Relaxed structures: P63/mmc C(0001) on P-3m1 La2O3(0001)

7 cells of C(0001) on 3 of La2O3(0001), with [5-4-10] along [1-100]; the film is strained by +4.6% and +4.6% in the plane and +0.4% along its normal. The learned potential PET-MAD placed the film on the substrate, for up to three pairs of terminations. DFT then relaxed up to 6 Å on each side of the interface, with the rest of the substrate held and the rest of the film rigid, and the same atoms of each slab alone.

The strained slab of P63/mmc C(0001) alone (C56), relaxed in r2SCAN+rVV10:
56
Lattice="0 6.7967 0 -5.8861 -3.3984 0 0 0 24" pbc="T T F"
C -4.417 -1.674 6.775
C -5.816 -1.187 6.773
C -3.294 -0.701 6.774
C -0.771 -0.216 6.77
C -3.576 0.753 6.773
C -4.975 1.241 6.774
C -1.053 1.239 6.77
C -2.453 1.726 6.771
C -5.258 2.695 6.771
C -2.736 3.18 6.771
C -4.135 3.668 6.772
C -0.213 3.666 6.774
C -1.613 4.153 6.771
C -1.894 5.608 6.771
C -5.556 -2.639 10.263
C -5.837 -1.184 10.261
C -3.315 -0.699 10.26
C -4.715 -0.212 10.262
C -0.792 -0.214 10.261
C -2.193 0.272 10.259
C -4.995 1.244 10.26
C -2.473 1.728 10.258
C -3.873 2.216 10.259
C -1.351 2.7 10.261
C -4.155 3.671 10.261
C -1.631 4.156 10.26
C -3.032 4.643 10.261
C -0.51 5.128 10.261
C -4.404 -1.666 13.782
C -5.806 -1.18 13.782
C -3.283 -0.695 13.782
C -0.76 -0.209 13.782
C -3.563 0.762 13.782
C -4.965 1.247 13.782
C -1.04 1.247 13.782
C -2.442 1.733 13.782
C -5.245 2.704 13.782
C -2.722 3.189 13.782
C -4.124 3.675 13.782
C -0.2 3.675 13.782
C -1.601 4.16 13.782
C -1.881 5.617 13.782
C -5.512 -2.631 17.482
C -5.793 -1.174 17.482
C -3.27 -0.689 17.482
C -4.671 -0.203 17.482
C -0.748 -0.203 17.482
C -2.149 0.282 17.482
C -4.952 1.253 17.482
C -2.429 1.739 17.482
C -3.831 2.224 17.482
C -1.308 2.71 17.482
C -4.111 3.681 17.482
C -1.588 4.166 17.482
C -2.99 4.652 17.482
C -0.467 5.137 17.482
